Relaxed point defects in Hg2SiTe4 (I-4)

Each is one defect in a periodic cell, named by the atoms that it adds and removes. Nearby atoms may have rearranged, and its site needn't be the most stable one. Unless it was free, the lattice is the bulk crystal's, which may come from another functional.

Hg in place of one Te atom (Hg17Si8Te31, charge +2), relaxed in r2SCAN+rVV10:
56
Lattice="-12.1837 0 0 0 -12.1837 0 -6.0919 -6.0919 12.0893" pbc="T T T"
Si -9.142 -9.125 0.022
Si -3.072 -9.143 0.039
Hg -12.126 -6.075 0.01
Hg -6.098 -6.054 0.001
Si -9.104 -3.042 0.023
Si -3.077 -3.036 0.041
Te -10.272 -10.769 1.606
Te -4.253 -10.763 1.597
Te -7.98 -7.518 1.595
Te -1.891 -7.517 1.595
Te -4.2 -4.655 1.635
Te -10.261 -4.634 1.64
Te -7.929 -1.434 1.581
Te -1.886 -1.398 1.57
Hg -12.236 -9.22 2.832
Hg -6.13 -9.152 2.938
Hg -12.226 -3.055 2.89
Hg -6.107 -3.068 2.97
Te -4.578 -7.259 4.443
Te -10.681 -13.303 4.459
Te -4.544 -13.347 4.464
Te -13.865 -10.956 4.455
Te -7.696 -11.022 4.493
Te -10.709 -7.362 4.479
Te -13.728 -4.901 4.474
Te -7.684 -4.91 4.471
Hg -8.862 -8.907 5.893
Si -12.359 -12.236 5.959
Hg -9.187 -3.019 5.96
Hg -3.05 -3.029 5.995
Si -6.077 -12.163 6.084
Hg -3.1 -9.036 6.061
Si -12.179 -6.089 6.088
Si -6.08 -6.05 6.064
Hg -11.174 -10.331 7.385
Te -7.254 -13.82 7.601
Te -11.019 -4.464 7.633
Te -13.347 -13.737 7.701
Te -4.94 -10.553 7.663
Te -13.315 -7.72 7.675
Te -7.21 -7.614 7.739
Te -4.854 -4.515 7.656
Hg -15.306 -12.191 9.037
Hg -9.196 -6.064 9.031
Hg -15.216 -6.101 9.108
Hg -8.773 -12.411 9.461
Te -10.712 -8.018 10.441
Te -13.657 -16.36 10.494
Te -7.615 -16.397 10.516
Te -16.829 -14.064 10.517
Te -10.744 -14.044 10.51
Te -13.668 -10.344 10.481
Te -7.528 -10.225 10.54
Te -16.777 -7.971 10.514
Hg -12.18 -6.109 11.977
Hg -6.074 -6.059 12.02

Hg in place of one Te atom (Hg17Si8Te31, charge -2), relaxed in r2SCAN+rVV10:
56
Lattice="-12.1837 0 0 0 -12.1837 0 -6.0919 -6.0919 12.0893" pbc="T T T"
Si -2.977 -3.071 0.037
Si -9.066 -3.03 0.008
Si -9.105 -9.192 0.062
Si -3.095 -9.176 0.065
Hg -12.18 -6.078 0.058
Te -10.294 -10.784 1.649
Te -4.251 -10.797 1.645
Te -7.884 -7.593 1.598
Te -1.877 -7.596 1.627
Te -4.203 -4.658 1.61
Te -10.199 -4.631 1.621
Te -1.825 -1.457 1.606
Te -7.923 -1.425 1.587
Hg -12.212 -9.221 3.045
Hg -12.108 -3.052 2.997
Hg -6.125 -3.102 2.957
Hg -6.161 -9.283 3.1
Te -10.66 -7.133 4.214
Te -13.952 -11.066 4.317
Te -13.779 -4.9 4.438
Te -4.6 -13.375 4.45
Te -4.589 -7.242 4.459
Te -10.759 -13.291 4.586
Te -7.667 -4.884 4.559
Te -7.758 -10.95 4.68
Hg -3.045 -9.118 5.932
Hg -3.07 -3.024 5.939
Si -12.158 -6.117 5.951
Hg -9.102 -15.076 6.073
Si -6.124 -12.214 6.1
Si -12.473 -12.12 6.107
Si -6.028 -6.01 6.127
Hg -9.342 -8.693 6.397
Hg -11.106 -10.457 7.272
Te -4.872 -10.61 7.626
Te -13.226 -7.817 7.552
Te -11.007 -4.547 7.587
Te -13.437 -13.869 7.672
Te -4.835 -4.432 7.683
Te -7.199 -13.78 7.752
Te -7.051 -7.618 7.755
Hg -9.353 -11.925 8.753
Hg -15.133 -6.159 8.893
Hg -15.281 -12.264 9.043
Hg -9.124 -6.128 8.972
Te -13.653 -16.432 10.516
Te -10.579 -14.06 10.471
Te -13.637 -10.38 10.486
Te -16.711 -7.967 10.48
Te -10.644 -8.036 10.476
Te -7.619 -16.438 10.556
Te -16.811 -14.085 10.611
Te -7.523 -10.337 10.576
Hg -12.1 -12.264 11.983
Hg -18.226 -6.107 12.014
Hg -12.107 -6.13 11.998

Hg in place of one Te atom (Hg17Si8Te31, charge +1, atomic moments summing to 0.6 μB), relaxed in r2SCAN+rVV10:
56
Lattice="-12.1837 0 0 0 -12.1837 0 -6.0919 -6.0919 12.0893" pbc="T T T"
Si -9.157 -9.13 0.021
Si -3.068 -9.093 0.006
Hg -12.132 -6.071 0.043
Si -9.104 -3.031 0.024
Si -3.08 -3.016 0.059
Te -10.29 -10.761 1.615
Te -4.263 -10.717 1.557
Te -7.98 -7.517 1.58
Te -1.893 -7.506 1.604
Te -4.212 -4.657 1.631
Te -10.257 -4.611 1.649
Te -7.94 -1.418 1.588
Te -1.891 -1.396 1.598
Hg -12.263 -9.227 2.882
Hg -6.137 -9.141 2.945
Hg -12.218 -3.037 2.932
Hg -6.14 -3.091 2.952
Te -13.923 -10.981 4.393
Te -4.574 -13.386 4.458
Te -10.733 -13.301 4.464
Te -7.682 -11.034 4.481
Te -10.696 -7.413 4.524
Te -4.594 -7.243 4.457
Te -13.729 -4.945 4.452
Te -7.704 -4.902 4.503
Hg -9.189 -15.153 5.964
Si -12.373 -12.13 5.998
Hg -3.085 -9.069 6.007
Hg -8.85 -8.964 5.963
Hg -3.043 -3.061 5.975
Si -6.082 -12.186 6.086
Si -12.185 -6.111 6.092
Si -6.091 -6.045 6.088
Hg -10.718 -10.763 7.486
Te -7.285 -13.775 7.648
Te -4.937 -10.56 7.644
Te -11.03 -4.47 7.626
Te -13.391 -13.754 7.654
Te -13.308 -7.769 7.654
Te -4.85 -4.509 7.665
Te -7.206 -7.607 7.767
Hg -15.308 -12.214 9.021
Hg -15.159 -6.121 9.043
Hg -9.224 -6.071 9.04
Hg -8.917 -12.117 9.256
Te -7.625 -16.395 10.506
Te -13.666 -16.348 10.492
Te -16.849 -14.053 10.533
Te -10.69 -13.975 10.456
Te -13.687 -10.339 10.474
Te -10.727 -8.019 10.465
Te -16.761 -7.94 10.518
Te -7.479 -10.186 10.622
Hg -6.093 -18.239 12.028
Hg -12.19 -6.094 11.975
Hg -12.191 -12.157 12.053

Hg in place of one Te atom (Hg17Si8Te31, charge -1, atomic moments summing to 0.6 μB), relaxed in r2SCAN+rVV10:
56
Lattice="-12.1837 0 0 0 -12.1837 0 -6.0919 -6.0919 12.0893" pbc="T T T"
Si -9.122 -9.174 0.038
Si -3.078 -9.125 0.008
Si -9.079 -3.049 0.026
Hg -12.141 -6.084 0.06
Si -3.012 -3.051 0.059
Te -10.298 -10.774 1.63
Te -4.251 -10.747 1.575
Te -7.921 -7.564 1.58
Te -1.881 -7.558 1.605
Te -4.216 -4.665 1.616
Te -7.926 -1.436 1.592
Te -1.859 -1.437 1.625
Te -10.214 -4.629 1.658
Hg -12.247 -9.225 2.984
Hg -6.124 -9.205 3.028
Hg -6.144 -3.124 2.969
Hg -12.137 -3.033 2.994
Te -13.993 -11.032 4.298
Te -4.598 -13.4 4.448
Te -10.634 -7.311 4.387
Te -13.728 -4.949 4.432
Te -7.693 -10.992 4.55
Te -4.595 -7.234 4.47
Te -10.77 -13.262 4.554
Te -7.703 -4.894 4.564
Hg -3.052 -9.105 5.949
Hg -3.066 -3.079 5.925
Hg -9.148 -15.078 6.038
Si -12.15 -6.143 6.014
Si -6.104 -12.214 6.092
Si -12.491 -12.074 6.055
Si -6.068 -6.036 6.13
Hg -9.09 -9.002 6.235
Hg -11.021 -10.591 7.382
Te -13.445 -13.835 7.622
Te -4.896 -10.593 7.623
Te -13.259 -7.812 7.597
Te -11.024 -4.523 7.603
Te -7.261 -13.737 7.728
Te -4.827 -4.484 7.68
Te -7.123 -7.619 7.782
Hg -9.17 -11.834 8.947
Hg -15.286 -12.256 9.013
Hg -15.128 -6.147 9.003
Hg -9.172 -6.104 9.007
Te -10.585 -13.987 10.418
Te -13.629 -16.389 10.503
Te -7.609 -16.426 10.526
Te -13.663 -10.378 10.485
Te -16.721 -7.964 10.502
Te -10.673 -8.039 10.483
Te -16.823 -14.073 10.577
Te -7.449 -10.244 10.635
Hg -12.128 -12.246 11.996
Hg -12.143 -6.129 11.996
Hg -6.075 -6.1 12.032

Si in place of one Te atom (Hg16Si9Te31, charge -2), relaxed in r2SCAN+rVV10:
56
Lattice="-12.1837 0 0 0 -12.1837 0 -6.0919 -6.0919 12.0893" pbc="T T T"
Si -3.054 -9.157 0.049
Si -9.118 -9.149 0.033
Si -9.133 -3.055 0.036
Si -3.002 -3.06 0.022
Te -10.3 -10.736 1.625
Te -1.842 -7.562 1.597
Te -7.907 -7.545 1.576
Te -10.292 -4.673 1.632
Te -4.201 -4.643 1.617
Te -1.83 -1.46 1.6
Te -7.948 -1.436 1.588
Te -4.196 -10.759 1.662
Hg -6.111 -9.184 3.022
Hg -12.181 -9.138 3.047
Hg -12.158 -3.06 3.012
Hg -6.093 -3.043 2.962
Te -10.576 -7.237 4.43
Te -4.552 -13.351 4.486
Te -10.664 -13.335 4.498
Te -13.714 -11.051 4.468
Te -7.686 -10.959 4.539
Te -4.537 -7.252 4.482
Te -13.758 -4.916 4.494
Te -7.637 -4.893 4.491
Hg -3.011 -9.161 5.948
Hg -15.171 -15.163 6.023
Hg -9.102 -15.149 6
Si -12.148 -6.124 6.038
Si -6.124 -12.184 6.081
Si -6.08 -6.079 6.103
Si -12.077 -12.009 6.204
Hg -9.554 -9.336 6.295
Te -4.889 -10.594 7.632
Te -13.264 -7.788 7.648
Te -7.252 -7.726 7.601
Te -10.991 -4.51 7.617
Te -4.911 -4.441 7.646
Te -13.29 -13.763 7.658
Te -7.276 -13.74 7.724
Si -11.259 -10.455 7.754
Hg -9.481 -12.023 8.554
Hg -15.201 -6.139 8.885
Hg -15.205 -12.212 8.977
Hg -9.108 -6.134 8.953
Te -13.689 -16.431 10.505
Te -7.599 -16.426 10.524
Te -10.618 -14.067 10.498
Te -16.771 -14.046 10.528
Te -7.665 -10.383 10.48
Te -13.67 -10.309 10.511
Te -16.767 -7.975 10.495
Te -10.668 -7.96 10.522
Hg -12.111 -12.199 11.972
Hg -6.103 -12.138 12.022
Hg -18.236 -6.092 12.019
Hg -12.138 -6.066 12.033

Si in place of one Te atom (Hg16Si9Te31, charge -1, atomic moments summing to 0.5 μB), loosely relaxed in r2SCAN+rVV10:
56
Lattice="-12.1837 0 0 0 -12.1837 0 -6.0919 -6.0919 12.0893" pbc="T T T"
Si -9.122 -9.161 0.028
Si -3.045 -9.152 0.041
Si -3.006 -3.069 0.025
Si -9.112 -3.038 0.027
Te -4.208 -10.765 1.628
Te -10.298 -10.748 1.628
Te -7.922 -7.564 1.584
Te -1.85 -7.553 1.597
Te -10.277 -4.643 1.614
Te -4.199 -4.646 1.631
Te -1.84 -1.464 1.601
Te -7.934 -1.429 1.59
Hg -6.11 -9.198 3.015
Hg -12.176 -9.137 3.01
Hg -12.153 -3.049 3.017
Hg -6.082 -3.042 2.971
Te -13.769 -11.016 4.429
Te -10.588 -7.199 4.388
Te -10.663 -13.312 4.525
Te -4.566 -13.34 4.505
Te -7.697 -10.963 4.543
Te -4.555 -7.257 4.467
Te -13.753 -4.914 4.493
Te -7.647 -4.879 4.497
Hg -15.195 -15.178 6.015
Hg -9.108 -15.155 6.031
Hg -3.037 -9.131 5.97
Si -12.151 -6.123 6.041
Si -6.135 -12.177 6.111
Si -12.192 -12.039 6.143
Si -6.086 -6.077 6.092
Hg -9.408 -9.149 6.174
Si -10.991 -10.55 7.49
Te -4.904 -10.574 7.646
Te -13.241 -7.813 7.631
Te -7.262 -7.706 7.626
Te -11.005 -4.508 7.624
Te -13.325 -13.745 7.673
Te -7.308 -13.717 7.749
Te -4.866 -4.504 7.653
Hg -9.474 -12.041 8.759
Hg -15.251 -12.209 9.011
Hg -15.187 -6.189 8.972
Hg -9.138 -6.121 8.986
Te -13.683 -16.432 10.488
Te -7.595 -16.428 10.518
Te -16.792 -14.063 10.535
Te -10.662 -14.078 10.507
Te -7.641 -10.376 10.487
Te -13.659 -10.344 10.517
Te -16.786 -7.99 10.504
Te -10.675 -8 10.501
Hg -12.117 -12.205 12.029
Hg -6.093 -12.146 12.032
Hg -18.245 -6.086 12.037
Hg -12.137 -6.086 12.011

Si in place of one Hg atom (Hg15Si9Te32, charge +2), relaxed in r2SCAN+rVV10:
56
Lattice="-12.1837 0 0 0 -12.1837 0 -6.0919 -6.0919 12.0893" pbc="T T T"
Si -9.135 -3.019 0.049
Si -3.026 -9.222 0.074
Si -9.168 -9.059 0.066
Si -3.053 -3.054 0.058
Te -4.224 -10.787 1.645
Te -7.942 -7.501 1.61
Te -4.209 -4.671 1.634
Te -7.967 -1.395 1.594
Te -1.881 -1.446 1.627
Te -10.486 -10.623 1.73
Te -1.67 -7.698 1.723
Te -10.26 -4.633 1.661
Si -12.187 -9.168 3.041
Hg -6.106 -9.153 2.954
Hg -12.197 -3.064 2.953
Hg -6.122 -3.052 2.985
Te -10.745 -7.44 4.338
Te -10.618 -13.361 4.438
Te -7.635 -11.041 4.433
Te -13.645 -10.851 4.368
Te -4.577 -7.23 4.417
Te -13.794 -4.919 4.423
Te -4.512 -13.35 4.457
Te -7.713 -4.929 4.463
Hg -9.096 -15.173 5.995
Hg -9.067 -9.218 6.019
Hg -3.096 -9.004 6.015
Si -12.266 -6.115 6.024
Hg -3.053 -3.05 5.989
Si -12.112 -12.169 6.053
Si -6.067 -12.18 6.06
Si -6.122 -6.09 6.057
Te -11.008 -4.543 7.542
Te -13.353 -13.748 7.604
Te -4.876 -10.565 7.605
Te -7.284 -7.703 7.639
Te -4.929 -4.497 7.627
Te -7.224 -13.781 7.666
Te -10.993 -10.565 7.652
Te -13.352 -7.711 7.667
Hg -15.238 -12.184 9.018
Hg -9.123 -12.201 8.998
Hg -15.243 -6.079 9.001
Hg -9.18 -6.119 9.008
Te -7.602 -16.411 10.488
Te -16.82 -14.05 10.503
Te -13.706 -10.293 10.508
Te -10.696 -7.982 10.517
Te -16.787 -7.936 10.531
Te -13.735 -16.392 10.581
Te -10.638 -14.041 10.593
Te -7.593 -10.332 10.553
Hg -18.149 -12.087 12.023
Hg -12.185 -12.136 12.031
Hg -12.161 -6.089 12.024
Hg -6.192 -6.143 11.99
